Relaxed structures: amorphous Ta0.6Nd0.4O1.28N0.55 on 4H-SiC

The learned potential PET-MAD made the insulator by melting and quenching. DFT then relaxed each cell, the stacks only partly.

A periodic stack with two interfaces, and hydrogen caps where the channel is cut (C120H24N21Nd13O50Si120Ta20), relaxed in r2SCAN:
368
Lattice="9.2284 5.328 0 -9.2284 5.328 0 0 0 45.6729" pbc="T T T"
Si 1.549 2.633 0.05
Si -1.556 8.013 0.024
Si 1.54 7.98 0.329
C 0.005 1.764 0.623
C -7.68 4.437 0.616
C -4.59 4.425 0.62
C -1.529 4.443 0.583
C 1.534 4.437 0.575
C 4.613 4.43 0.599
C 7.679 4.456 0.6
C -6.14 7.073 0.638
C -3.092 7.107 0.62
C -0.005 7.092 0.62
C 3.083 7.072 0.592
C 6.158 7.083 0.579
Si -0.006 1.773 2.499
Si -7.69 4.447 2.54
Si -4.601 4.44 2.505
Si -1.534 4.436 2.48
Si 1.534 4.438 2.487
Si 4.617 4.436 2.489
Si 7.679 4.451 2.488
Si -6.144 7.097 2.515
Si -3.086 7.107 2.507
Si -0.005 7.095 2.539
Si 3.083 7.092 2.532
Si 6.16 7.098 2.474
C -1.538 0.888 3.142
C 1.538 0.888 3.142
C -6.152 3.552 3.142
C -3.076 3.552 3.142
C 0 3.552 3.142
C 3.076 3.552 3.142
C 6.152 3.552 3.142
C -4.614 6.216 3.142
C -1.538 6.216 3.142
C 1.538 6.216 3.142
C 4.614 6.216 3.142
C 0 8.88 3.142
Si -1.538 0.888 5.036
Si 1.538 0.888 5.036
Si -6.152 3.552 5.036
Si -3.076 3.552 5.036
Si 0 3.552 5.036
Si 3.076 3.552 5.036
Si 6.152 3.552 5.036
Si -4.614 6.216 5.036
Si -1.538 6.216 5.036
Si 1.538 6.216 5.036
Si 4.614 6.216 5.036
Si 0 8.88 5.036
C -3.076 1.776 5.666
C 0 1.776 5.666
C 3.076 1.776 5.666
C -7.69 4.44 5.666
C -4.614 4.44 5.666
C -1.538 4.44 5.666
C 1.538 4.44 5.666
C 4.614 4.44 5.666
C 7.69 4.44 5.666
C -3.076 7.104 5.666
C 0 7.104 5.666
C 3.076 7.104 5.666
Si -3.076 1.776 7.554
Si 0 1.776 7.554
Si 3.076 1.776 7.554
Si -7.69 4.44 7.554
Si -4.614 4.44 7.554
Si -1.538 4.44 7.554
Si 1.538 4.44 7.554
Si 4.614 4.44 7.554
Si 7.69 4.44 7.554
Si -3.076 7.104 7.554
Si 0 7.104 7.554
Si 3.076 7.104 7.554
C 0 0 8.178
C -4.614 2.664 8.178
C -1.538 2.664 8.178
C 1.538 2.664 8.178
C 4.614 2.664 8.178
C -6.152 5.328 8.178
C -3.076 5.328 8.178
C 0 5.328 8.178
C 3.076 5.328 8.178
C 6.152 5.328 8.178
C -1.538 7.992 8.178
C 1.538 7.992 8.178
Si 0 0 10.071
Si -4.614 2.664 10.071
Si -1.538 2.664 10.071
Si 1.538 2.664 10.071
Si 4.614 2.664 10.071
Si -6.152 5.328 10.071
Si -3.076 5.328 10.071
Si 0 5.328 10.071
Si 3.076 5.328 10.071
Si 6.152 5.328 10.071
Si -1.538 7.992 10.071
Si 1.538 7.992 10.071
C -3.076 1.776 10.702
C 0 1.776 10.702
C 3.076 1.776 10.702
C -7.69 4.44 10.702
C -4.614 4.44 10.702
C -1.538 4.44 10.702
C 1.538 4.44 10.702
C 4.614 4.44 10.702
C 7.69 4.44 10.702
C -3.076 7.104 10.702
C 0 7.104 10.702
C 3.076 7.104 10.702
H -3.076 1.776 11.772
H 0 1.776 11.772
H 3.076 1.776 11.772
H -7.69 4.44 11.772
H -4.614 4.44 11.772
H -1.538 4.44 11.772
H 1.538 4.44 11.772
H 4.614 4.44 11.772
H 7.69 4.44 11.772
H -3.076 7.104 11.772
H 0 7.104 11.772
H 3.076 7.104 11.772
H -3.076 1.776 15.632
H 0 1.776 15.632
H 3.076 1.776 15.632
H -7.69 4.44 15.632
H -4.614 4.44 15.632
H -1.538 4.44 15.632
H 1.538 4.44 15.632
H 4.614 4.44 15.632
H 7.69 4.44 15.632
H -3.076 7.104 15.632
H 0 7.104 15.632
H 3.076 7.104 15.632
C -3.076 1.776 16.702
C 0 1.776 16.702
C 3.076 1.776 16.702
C -7.69 4.44 16.702
C -4.614 4.44 16.702
C -1.538 4.44 16.702
C 1.538 4.44 16.702
C 4.614 4.44 16.702
C 7.69 4.44 16.702
C -3.076 7.104 16.702
C 0 7.104 16.702
C 3.076 7.104 16.702
Si 0 0 17.333
Si -4.614 2.664 17.333
Si -1.538 2.664 17.333
Si 1.538 2.664 17.333
Si 4.614 2.664 17.333
Si -6.152 5.328 17.333
Si -3.076 5.328 17.333
Si 0 5.328 17.333
Si 3.076 5.328 17.333
Si 6.152 5.328 17.333
Si -1.538 7.992 17.333
Si 1.538 7.992 17.333
C 0 0 19.227
C -4.614 2.664 19.227
C -1.538 2.664 19.227
C 1.538 2.664 19.227
C 4.614 2.664 19.227
C -6.152 5.328 19.227
C -3.076 5.328 19.227
C 0 5.328 19.227
C 3.076 5.328 19.227
C 6.152 5.328 19.227
C -1.538 7.992 19.227
C 1.538 7.992 19.227
Si -3.076 1.776 19.85
Si 0 1.776 19.85
Si 3.076 1.776 19.85
Si -7.69 4.44 19.85
Si -4.614 4.44 19.85
Si -1.538 4.44 19.85
Si 1.538 4.44 19.85
Si 4.614 4.44 19.85
Si 7.69 4.44 19.85
Si -3.076 7.104 19.85
Si 0 7.104 19.85
Si 3.076 7.104 19.85
C -3.076 1.776 21.738
C 0 1.776 21.738
C 3.076 1.776 21.738
C -7.69 4.44 21.738
C -4.614 4.44 21.738
C -1.538 4.44 21.738
C 1.538 4.44 21.738
C 4.614 4.44 21.738
C 7.69 4.44 21.738
C -3.076 7.104 21.738
C 0 7.104 21.738
C 3.076 7.104 21.738
Si -1.538 0.888 22.369
Si 1.538 0.888 22.369
Si -6.152 3.552 22.369
Si -3.076 3.552 22.369
Si 0 3.552 22.369
Si 3.076 3.552 22.369
Si 6.152 3.552 22.369
Si -4.614 6.216 22.369
Si -1.538 6.216 22.369
Si 1.538 6.216 22.369
Si 4.614 6.216 22.369
Si 0 8.88 22.369
C -1.538 0.888 24.262
C 1.538 0.888 24.262
C -6.152 3.552 24.262
C -3.076 3.552 24.262
C 0 3.552 24.262
C 3.076 3.552 24.262
C 6.152 3.552 24.262
C -4.614 6.216 24.262
C -1.538 6.216 24.262
C 1.538 6.216 24.262
C 4.614 6.216 24.262
C 0 8.88 24.262
Si -3.075 1.782 24.89
Si 0.002 1.776 24.912
Si -7.682 4.439 24.894
Si -4.613 4.442 24.904
Si -1.54 4.437 24.898
Si 1.531 4.438 24.882
Si 4.609 4.434 24.891
Si 7.695 4.444 24.896
Si -6.15 7.099 24.918
Si -3.079 7.105 24.915
Si -0.008 7.112 24.89
Si 3.076 7.104 24.883
C -3.08 1.792 26.771
C 0.01 1.775 26.823
C -7.665 4.433 26.782
C -4.608 4.447 26.802
C -1.541 4.44 26.791
C 1.52 4.444 26.761
C 4.595 4.435 26.78
C 7.694 4.469 26.79
C -6.152 7.091 26.844
C -3.086 7.111 26.848
C -0.024 7.138 26.787
C 3.068 7.107 26.768
Si 6.131 5.354 27.339
Si -1.542 2.649 27.448
Si 1.541 2.681 27.429
Si -9.187 5.317 27.447
Si -3.076 5.317 27.437
Si 3.045 5.342 27.358
Si -0.003 5.354 27.385
Si -1.568 8.048 27.444
Si 1.537 7.989 27.369
Si 4.607 7.989 27.423
Si 4.602 2.667 27.487
Si -6.138 5.302 27.463
O 2.909 5.282 29.001
O 6.066 5.35 28.974
O 1.464 7.96 29.041
O 4.545 7.97 29.024
O 1.657 2.786 29.088
O -6.089 5.173 29.144
O -8.994 5.255 29.053
O -3.027 5.262 29.114
N -0.097 5.502 29.111
N -1.52 2.717 29.179
N -1.632 8.213 29.22
N 4.554 2.723 29.263
Ta 3.184 3.75 30.121
Ta -1.442 4.377 30.096
Ta -0.277 7.196 30.163
Ta 6.333 4.051 30.395
Ta 2.195 9.286 30.483
Nd 0.177 1.439 30.709
Nd 5.302 7.191 30.938
Nd -4.458 5.861 31.024
O 4.561 4.838 31.073
O 7.372 5.292 31.252
O -1.305 6.221 31.304
O 0.674 8.354 31.419
O -0.332 3.622 31.501
N -5.732 3.311 31.606
O -2.806 4.044 31.596
O -7.364 5.45 31.648
O 2.456 2.938 31.655
O -3.306 7.979 31.743
Ta -1.46 3.446 33.138
O -4.991 6.576 33.207
O -0.257 1.637 33.281
O 1.097 6.428 33.435
N -2.708 1.962 33.465
Ta -3.786 8.039 33.647
Nd 1.771 8.524 33.66
Nd 2.031 2.23 33.807
O 6.561 4.356 33.856
O 0.151 4.008 34.24
N -2.6 4.387 34.444
Ta 7.683 5.746 34.385
O 4.01 3.429 34.646
O -2.563 7.111 34.665
O 0.049 10.129 34.945
Ta 0.746 5.714 35.115
N 3.903 7.696 35.185
Ta -3.436 2.654 35.256
N 1.208 7.579 35.823
Ta -2.711 5.625 35.949
N 6.791 6.447 35.981
O 2.281 5.188 36.058
O 1.763 2.376 36.289
N -0.829 5.761 36.425
O -4.275 6.545 36.659
Ta 2.902 7.15 36.719
O -3.456 3.96 36.809
Nd 3.83 3.481 37.023
Nd 0.383 9.153 37.431
O -0.308 0.73 37.734
O 2.806 8.751 37.767
Ta 0.873 2.193 37.92
O 4.004 5.895 37.971
N -0.688 3.5 38.33
Ta -0.519 5.537 38.411
Nd -4.84 5.132 38.462
Nd 6.742 6.047 38.483
O 0.968 6.788 38.517
N -1.816 9.116 38.683
O 2.197 3.597 38.806
N -7.066 6.33 38.878
N -2.27 5.945 39.011
O -4.559 7.782 39.16
O -3.76 3.588 39.876
Ta -2.652 7.939 39.901
Ta -1.879 3.71 40.038
Nd 2.444 5.629 39.984
Ta 2.959 2.133 40.24
O 0.097 4.825 40.334
O -1.558 1.927 40.466
O 5.804 4.072 41.191
N -1.417 7.46 41.321
N -5.14 6.288 41.382
O 3.093 3.85 41.459
O 4.103 6.424 41.519
O 1.604 1.743 41.633
O -2.036 4.484 41.801
Nd -4.334 4.038 42.413
Nd 0.095 3.341 42.546
Ta 4.509 4.941 42.565
Nd -1.399 9.702 42.552
Ta -1.526 6.33 42.951
Ta -6.118 6.865 43.019
N 5.987 5.204 43.806
N -0.052 5.436 43.819
N -6.054 5.26 43.927
O -1.447 2.647 43.994
O 4.428 2.662 43.973
O 3.171 5.227 43.969
O -3.056 5.439 43.986
N -1.56 7.887 44.012
O 4.558 7.976 44.043
O 0.049 10.591 44.018
O 1.67 2.579 44.081
Si 6.132 5.316 45.533
Si -1.531 2.647 45.6
Si -4.591 2.654 45.636
Si 0.005 5.325 45.555
Si 3.084 5.28 45.604
Si 9.221 5.327 45.617
Si 4.599 2.664 45.653
Si -6.115 5.286 45.65
Si -3.067 5.335 45.661

A periodic stack with two interfaces, and hydrogen caps where the channel is cut (C120H24N21Nd13O50Si120Ta20), relaxed in r2SCAN:
368
Lattice="9.2284 5.328 0 -9.2284 5.328 0 0 0 45.6062" pbc="T T T"
Si -3.017 5.317 0.036
Si -1.501 2.663 0.074
Si 0.027 5.348 0.09
Si 1.564 8.019 0.329
C -3.058 1.79 0.641
C 0.036 1.754 0.625
C 7.677 4.441 0.601
C -7.675 4.462 0.625
C -4.599 4.451 0.605
C 1.564 4.451 0.632
C 4.633 4.453 0.564
C -6.127 7.117 0.578
C -3.052 7.11 0.612
C 0.011 7.129 0.628
C 3.119 7.121 0.567
C -1.489 4.443 0.694
Si -3.071 1.779 2.515
Si 0.007 1.77 2.504
Si -4.612 4.444 2.489
Si -1.53 4.435 2.542
Si 1.547 4.431 2.51
Si 4.618 4.434 2.474
Si 7.678 4.441 2.489
Si -7.686 4.451 2.534
Si -6.144 7.106 2.474
Si -3.077 7.111 2.492
Si -0.007 7.108 2.55
Si 3.091 7.105 2.529
C -1.538 0.888 3.142
C 1.538 0.888 3.142
C -6.152 3.552 3.142
C -3.076 3.552 3.142
C 0 3.552 3.142
C 3.076 3.552 3.142
C 6.152 3.552 3.142
C -4.614 6.216 3.142
C -1.538 6.216 3.142
C 1.538 6.216 3.142
C 4.614 6.216 3.142
C 0 8.88 3.142
Si -1.538 0.888 5.036
Si 1.538 0.888 5.036
Si -6.152 3.552 5.036
Si -3.076 3.552 5.036
Si 0 3.552 5.036
Si 3.076 3.552 5.036
Si 6.152 3.552 5.036
Si -4.614 6.216 5.036
Si -1.538 6.216 5.036
Si 1.538 6.216 5.036
Si 4.614 6.216 5.036
Si 0 8.88 5.036
C -3.076 1.776 5.666
C 0 1.776 5.666
C 3.076 1.776 5.666
C -7.69 4.44 5.666
C -4.614 4.44 5.666
C -1.538 4.44 5.666
C 1.538 4.44 5.666
C 4.614 4.44 5.666
C 7.69 4.44 5.666
C -3.076 7.104 5.666
C 0 7.104 5.666
C 3.076 7.104 5.666
Si -3.076 1.776 7.554
Si 0 1.776 7.554
Si 3.076 1.776 7.554
Si -7.69 4.44 7.554
Si -4.614 4.44 7.554
Si -1.538 4.44 7.554
Si 1.538 4.44 7.554
Si 4.614 4.44 7.554
Si 7.69 4.44 7.554
Si -3.076 7.104 7.554
Si 0 7.104 7.554
Si 3.076 7.104 7.554
C 0 0 8.178
C -4.614 2.664 8.178
C -1.538 2.664 8.178
C 1.538 2.664 8.178
C 4.614 2.664 8.178
C -6.152 5.328 8.178
C -3.076 5.328 8.178
C 0 5.328 8.178
C 3.076 5.328 8.178
C 6.152 5.328 8.178
C -1.538 7.992 8.178
C 1.538 7.992 8.178
Si 0 0 10.071
Si -4.614 2.664 10.071
Si -1.538 2.664 10.071
Si 1.538 2.664 10.071
Si 4.614 2.664 10.071
Si -6.152 5.328 10.071
Si -3.076 5.328 10.071
Si 0 5.328 10.071
Si 3.076 5.328 10.071
Si 6.152 5.328 10.071
Si -1.538 7.992 10.071
Si 1.538 7.992 10.071
C -3.076 1.776 10.702
C 0 1.776 10.702
C 3.076 1.776 10.702
C -7.69 4.44 10.702
C -4.614 4.44 10.702
C -1.538 4.44 10.702
C 1.538 4.44 10.702
C 4.614 4.44 10.702
C 7.69 4.44 10.702
C -3.076 7.104 10.702
C 0 7.104 10.702
C 3.076 7.104 10.702
H -3.076 1.776 11.772
H 0 1.776 11.772
H 3.076 1.776 11.772
H -7.69 4.44 11.772
H -4.614 4.44 11.772
H -1.538 4.44 11.772
H 1.538 4.44 11.772
H 4.614 4.44 11.772
H 7.69 4.44 11.772
H -3.076 7.104 11.772
H 0 7.104 11.772
H 3.076 7.104 11.772
H -3.076 1.776 15.632
H 0 1.776 15.632
H 3.076 1.776 15.632
H -7.69 4.44 15.632
H -4.614 4.44 15.632
H -1.538 4.44 15.632
H 1.538 4.44 15.632
H 4.614 4.44 15.632
H 7.69 4.44 15.632
H -3.076 7.104 15.632
H 0 7.104 15.632
H 3.076 7.104 15.632
C -3.076 1.776 16.702
C 0 1.776 16.702
C 3.076 1.776 16.702
C -7.69 4.44 16.702
C -4.614 4.44 16.702
C -1.538 4.44 16.702
C 1.538 4.44 16.702
C 4.614 4.44 16.702
C 7.69 4.44 16.702
C -3.076 7.104 16.702
C 0 7.104 16.702
C 3.076 7.104 16.702
Si 0 0 17.333
Si -4.614 2.664 17.333
Si -1.538 2.664 17.333
Si 1.538 2.664 17.333
Si 4.614 2.664 17.333
Si -6.152 5.328 17.333
Si -3.076 5.328 17.333
Si 0 5.328 17.333
Si 3.076 5.328 17.333
Si 6.152 5.328 17.333
Si -1.538 7.992 17.333
Si 1.538 7.992 17.333
C 0 0 19.227
C -4.614 2.664 19.227
C -1.538 2.664 19.227
C 1.538 2.664 19.227
C 4.614 2.664 19.227
C -6.152 5.328 19.227
C -3.076 5.328 19.227
C 0 5.328 19.227
C 3.076 5.328 19.227
C 6.152 5.328 19.227
C -1.538 7.992 19.227
C 1.538 7.992 19.227
Si -3.076 1.776 19.85
Si 0 1.776 19.85
Si 3.076 1.776 19.85
Si -7.69 4.44 19.85
Si -4.614 4.44 19.85
Si -1.538 4.44 19.85
Si 1.538 4.44 19.85
Si 4.614 4.44 19.85
Si 7.69 4.44 19.85
Si -3.076 7.104 19.85
Si 0 7.104 19.85
Si 3.076 7.104 19.85
C -3.076 1.776 21.738
C 0 1.776 21.738
C 3.076 1.776 21.738
C -7.69 4.44 21.738
C -4.614 4.44 21.738
C -1.538 4.44 21.738
C 1.538 4.44 21.738
C 4.614 4.44 21.738
C 7.69 4.44 21.738
C -3.076 7.104 21.738
C 0 7.104 21.738
C 3.076 7.104 21.738
Si -1.538 0.888 22.369
Si 1.538 0.888 22.369
Si -6.152 3.552 22.369
Si -3.076 3.552 22.369
Si 0 3.552 22.369
Si 3.076 3.552 22.369
Si 6.152 3.552 22.369
Si -4.614 6.216 22.369
Si -1.538 6.216 22.369
Si 1.538 6.216 22.369
Si 4.614 6.216 22.369
Si 0 8.88 22.369
C -1.538 0.888 24.262
C 1.538 0.888 24.262
C -6.152 3.552 24.262
C -3.076 3.552 24.262
C 0 3.552 24.262
C 3.076 3.552 24.262
C 6.152 3.552 24.262
C -4.614 6.216 24.262
C -1.538 6.216 24.262
C 1.538 6.216 24.262
C 4.614 6.216 24.262
C 0 8.88 24.262
Si -0.008 1.777 24.864
Si 3.077 1.778 24.89
Si -4.607 4.435 24.897
Si -1.545 4.436 24.902
Si 1.533 4.442 24.876
Si 4.61 4.433 24.907
Si -3.081 7.107 24.945
Si -0.004 7.105 24.899
Si 3.07 7.096 24.908
Si 6.144 7.107 24.889
Si -1.539 9.757 24.867
Si 1.537 9.76 24.875
C -0.033 1.773 26.72
C -1.54 9.745 26.721
C 3.055 1.779 26.786
C -4.614 4.428 26.791
C -1.563 4.421 26.803
C 1.508 4.433 26.756
C 4.593 4.425 26.809
C -0.024 7.092 26.814
C 3.042 7.075 26.816
C 6.119 7.105 26.768
C 1.53 9.751 26.759
C -3.1 7.101 26.913
Si -0.014 0.011 27.305
Si 1.476 2.649 27.335
Si -6.164 5.327 27.303
Si 6.162 5.323 27.344
Si -1.565 2.626 27.421
Si -0.029 5.296 27.356
Si 3.038 5.285 27.426
Si 4.583 7.968 27.426
Si 4.563 2.671 27.54
Si -3.084 5.294 27.512
Si -1.541 8.011 27.479
Si 1.507 7.982 27.451
O -0.05 0.042 28.921
O -1.589 2.572 29.03
O 1.382 2.747 28.957
O -6.135 5.238 28.986
N 6.327 5.297 29.026
O 2.967 5.106 29.076
O -0.078 5.332 29.063
O -3.059 5.219 29.157
N 1.474 8.014 29.229
N 4.38 8.02 29.172
N 4.311 2.706 29.281
N -1.354 8.125 29.262
Ta -6.215 3.654 29.96
Ta 7.767 4.615 30.015
Ta 2.716 3.31 30.227
Ta -0.02 6.827 30.204
Nd 4.704 5.905 30.594
Nd -1.604 3.814 30.799
Nd -4.126 6.418 30.812
O 2.626 1.652 31.368
N -1.449 6.256 31.43
O 0.083 10.524 31.366
N 0.71 3.516 31.503
O -5.324 4.347 31.549
O 6.59 4.763 31.543
O 1.297 6.539 31.567
N 3.253 4.463 31.77
Ta 0.728 1.445 32.082
Ta 1.506 4.813 32.619
O 4.809 7.144 32.626
O -1.063 1.995 32.804
N -2.984 4.42 32.987
O -3.553 7.208 33.052
Ta -4.721 3.468 33.264
Ta -1.975 5.993 33.315
O 2.51 8.971 33.541
Nd 6.205 4.115 33.675
O -0.095 5.529 33.82
N 1.102 0.947 33.864
O 1.992 3.846 34.231
N -0.721 8.716 34.171
Ta 1.001 9.609 34.503
Ta -0.947 1.519 34.759
Nd 3.249 1.995 34.934
O 6.64 5.98 35.079
O -4.59 3.489 35.208
O 4.632 3.751 35.292
O -2.222 6.415 35.322
N -0.998 3.068 35.76
O -6.708 5.087 35.924
O 1.138 8.209 35.855
O -0.033 0.2 35.968
Ta -0.828 7.675 35.95
Nd 0.918 4.323 36.205
Nd -2.72 4.433 36.658
Ta 3.261 8.61 36.717
O 1.915 2.179 36.848
O -1.853 8.791 36.921
O 3.251 6.732 36.962
Nd 5.44 4.957 37.057
O -0.107 6.236 37.086
Ta -8.031 5.716 37.592
N -4.689 3.855 37.952
N 1.748 9.188 38.109
O 4.444 3.169 38.158
O 1.808 4.348 38.501
O -0.411 0.491 38.704
N -2.259 4.348 38.921
Nd 1.567 6.618 38.854
N 6.093 6.772 38.867
Ta 2.888 2.863 39.052
N -6.989 6.283 39.217
Ta -3.829 3.065 39.636
Ta -6.63 4.34 39.873
O 3.396 7.817 39.925
Ta 7.414 5.877 40.025
O -0.06 6.385 40.366
O 7.072 4.127 40.459
Ta -1.532 4.991 40.522
O -5.012 4.884 40.617
O 3.329 3.195 40.811
O 1.197 9.407 41.086
O -2.45 6.486 41.235
O -0.009 3.913 41.259
N -2.825 3.606 41.434
O 5.522 6.3 41.393
O -1.11 1.303 41.593
Nd -0.846 8.107 41.796
Nd 4.419 4.483 42.497
Nd -7.927 6.043 42.523
Nd -4.277 5.879 42.602
Ta -2.931 2.107 42.727
Ta -0.043 3.732 43.13
N 1.419 2.805 43.824
N -6.222 5.359 43.806
O -4.351 2.654 43.905
O 3.054 5.4 43.928
O 6.139 5.552 43.897
O -4.504 7.992 43.881
O -1.452 7.953 43.921
N -1.45 2.699 43.951
O 0.027 5.377 44.03
O -0.03 10.484 43.969
O -2.86 5.203 44.059
Si -6.13 5.342 45.476
Si 3.081 5.328 45.54
Si 6.171 5.367 45.542
Si -4.578 7.988 45.533
Si -1.542 8.008 45.522
Si -4.545 2.705 45.563
Si 1.563 2.67 45.563
Si -0.019 10.626 45.575
